Relaxed structures: Rb2KAt3

Films of Rb2KAt3 with (11-20) faces were cut to different thicknesses. Each has the bulk's composition, and bare surfaces. Indices refer to the conventional cell of the ordered crystal (P-3m1). On the cubic axes of the simpler crystal in which K and Rb aren't told apart, (11-20) is of the type {110}. The in-plane lattice was held at the bulk's, and all atoms relaxed.

Rb2KAt3 (P-3m1), relaxed in HSE06:
{"group": "P-3m1", "cell": {"a": 5.319, "c": 13.047}, "sites": [["At", "1b", 0, 0, 0.5], ["At", "2d", "1/3", "2/3", 0.843], ["K", "1a", 0, 0, 0], ["Rb", "2d", "1/3", "2/3", 0.3287]]}

Rb2KAt3 (P-3m1), relaxed in PBEsol:
{"group": "P-3m1", "cell": {"a": 5.21, "c": 12.777}, "sites": [["At", "1b", 0, 0, 0.5], ["At", "2d", "1/3", "2/3", 0.8432], ["K", "1a", 0, 0, 0], ["Rb", "2d", "1/3", "2/3", 0.3286]]}

The (11-20) surface of Rb2KAt3 (P-3m1), 5.2 Å film, relaxed in HSE06:
12
Lattice="13.0469 0 0 0 9.2125 0 0 0 15.6054" pbc="T T F"
At 2.111 1.653 6.414
At 6.523 4.606 6.446
At 10.936 7.559 6.414
Rb 8.733 1.499 6.699
Rb 4.314 7.714 6.699
K 0 4.606 6.963
K 0 0 8.642
Rb 4.314 3.107 8.907
Rb 8.733 6.105 8.907
At 6.523 0 9.159
At 10.936 2.953 9.191
At 2.111 6.259 9.191

The (11-20) surface of Rb2KAt3 (P-3m1), 5.2 Å film, relaxed in PBEsol:
12
Lattice="12.776 0 0 0 9.0247 0 0 0 15.6054" pbc="T T F"
At 2.069 1.606 6.428
At 10.707 7.419 6.428
At 6.388 4.512 6.456
Rb 8.553 1.471 6.7
Rb 4.223 7.554 6.7
K 0 4.512 6.933
K 0 0 8.673
Rb 4.223 3.042 8.906
Rb 8.553 5.983 8.906
At 6.388 0 9.149
At 10.707 2.907 9.178
At 2.069 6.118 9.178

The (11-20) surface of Rb2KAt3 (P-3m1), 5.2 Å film, relaxed in r2SCAN:
12
Lattice="12.969 0 0 0 9.152 0 0 0 15.6054" pbc="T T F"
At 2.097 1.64 6.423
At 10.872 7.512 6.423
At 6.485 4.576 6.454
Rb 8.683 1.489 6.66
Rb 4.286 7.663 6.66
K 0 4.576 6.924
K 0 0 8.682
Rb 4.286 3.087 8.946
Rb 8.683 6.065 8.946
At 6.485 0 9.152
At 10.872 2.936 9.183
At 2.097 6.216 9.183

The (11-20) surface of Rb2KAt3 (P-3m1), 7.8 Å film, relaxed in HSE06:
18
Lattice="13.0469 0 0 0 9.2125 0 0 0 18.2109" pbc="T T F"
At 6.523 4.606 6.403
Rb 8.755 1.496 6.523
At 2.042 1.599 6.498
At 11.005 7.614 6.498
Rb 4.291 7.717 6.523
K 0 4.606 6.728
K 0 0 9.105
At 6.523 0 9.105
At 10.918 3.015 9.105
Rb 4.334 3.103 9.105
Rb 8.713 6.109 9.105
At 2.129 6.198 9.105
K 0 4.606 11.482
Rb 8.755 1.496 11.688
At 2.042 1.599 11.713
At 11.005 7.614 11.713
Rb 4.291 7.717 11.688
At 6.523 4.606 11.808

The (11-20) surface of Rb2KAt3 (P-3m1), 7.8 Å film, relaxed in PBEsol:
18
Lattice="12.776 0 0 0 9.0247 0 0 0 18.2109" pbc="T T F"
At 2 1.557 6.544
At 6.388 4.512 6.455
At 10.776 7.468 6.544
Rb 8.57 1.468 6.557
Rb 4.206 7.557 6.557
K 0 4.512 6.747
K 0 0 9.105
At 6.388 0 9.105
Rb 4.241 3.038 9.105
At 10.691 2.952 9.105
Rb 8.535 5.986 9.105
At 2.085 6.072 9.105
K 0 4.512 11.464
Rb 8.57 1.468 11.654
At 2 1.557 11.667
At 10.776 7.468 11.667
Rb 4.206 7.557 11.654
At 6.388 4.512 11.756

The (11-20) surface of Rb2KAt3 (P-3m1), 7.8 Å film, relaxed in r2SCAN:
18
Lattice="12.969 0 0 0 9.152 0 0 0 18.2109" pbc="T T F"
At 6.485 4.576 6.411
Rb 8.703 1.484 6.509
At 2.028 1.586 6.51
At 10.941 7.566 6.51
Rb 4.266 7.668 6.509
K 0 4.576 6.722
K 0 0 9.105
At 6.485 0 9.105
At 10.853 2.992 9.105
Rb 4.31 3.085 9.105
Rb 8.659 6.067 9.105
At 2.116 6.16 9.105
K 0 4.576 11.489
Rb 8.703 1.484 11.702
At 2.028 1.586 11.701
At 10.941 7.566 11.701
Rb 4.266 7.668 11.702
At 6.485 4.576 11.8

The (11-20) surface of Rb2KAt3 (P-3m1), 10.4 Å film, relaxed in HSE06:
24
Lattice="13.0469 0 0 0 9.2125 0 0 0 20.8163" pbc="T T F"
At 6.523 4.606 6.308
At 2.028 1.602 6.432
At 11.019 7.61 6.432
Rb 8.792 1.512 6.559
Rb 4.255 7.7 6.559
K 0 4.606 6.825
K 0 0 8.941
Rb 4.344 3.11 8.919
Rb 8.702 6.102 8.919
At 6.523 0 9.052
At 10.932 3.022 9.163
At 2.115 6.19 9.163
At 2.115 1.584 11.653
At 10.932 7.629 11.653
At 6.523 4.606 11.765
Rb 8.702 1.496 11.897
K 0 4.606 11.876
Rb 4.344 7.716 11.897
K 0 0 13.992
Rb 4.255 3.094 14.258
Rb 8.792 6.118 14.258
At 11.019 3.004 14.384
At 2.028 6.208 14.384
At 6.523 0 14.509

The (11-20) surface of Rb2KAt3 (P-3m1), 10.4 Å film, relaxed in PBEsol:
24
Lattice="12.776 0 0 0 9.0247 0 0 0 20.8163" pbc="T T F"
At 6.388 4.512 6.388
At 1.99 1.554 6.496
At 10.786 7.47 6.496
Rb 8.602 1.488 6.63
Rb 4.174 7.537 6.63
K 0 4.512 6.849
K 0 0 8.975
Rb 4.246 3.042 8.956
Rb 8.53 5.982 8.956
At 6.388 0 9.102
At 10.713 2.965 9.199
At 2.063 6.059 9.199
At 2.063 1.547 11.618
At 10.713 7.478 11.618
At 6.388 4.512 11.714
K 0 4.512 11.842
Rb 8.53 1.47 11.861
Rb 4.246 7.555 11.861
K 0 0 13.967
Rb 4.174 3.024 14.187
Rb 8.602 6 14.187
At 10.786 2.958 14.32
At 1.99 6.067 14.32
At 6.388 0 14.428

The (11-20) surface of Rb2KAt3 (P-3m1), 10.4 Å film, relaxed in r2SCAN:
24
Lattice="12.969 0 0 0 9.152 0 0 0 20.8163" pbc="T T F"
At 6.485 4.576 6.332
At 2.014 1.584 6.453
At 10.955 7.568 6.453
Rb 8.739 1.505 6.553
Rb 4.23 7.646 6.553
K 0 4.576 6.802
Rb 4.314 3.088 8.948
Rb 8.655 6.064 8.948
K 0 0 8.972
At 6.485 0 9.071
At 10.876 3.007 9.173
At 2.093 6.145 9.173
At 2.093 1.569 11.643
At 10.876 7.583 11.643
At 6.485 4.576 11.745
K 0 4.576 11.845
Rb 8.655 1.488 11.868
Rb 4.314 7.664 11.868
K 0 0 14.014
Rb 4.23 3.07 14.263
Rb 8.739 6.081 14.263
At 10.955 2.992 14.364
At 2.014 6.16 14.364
At 6.485 0 14.484
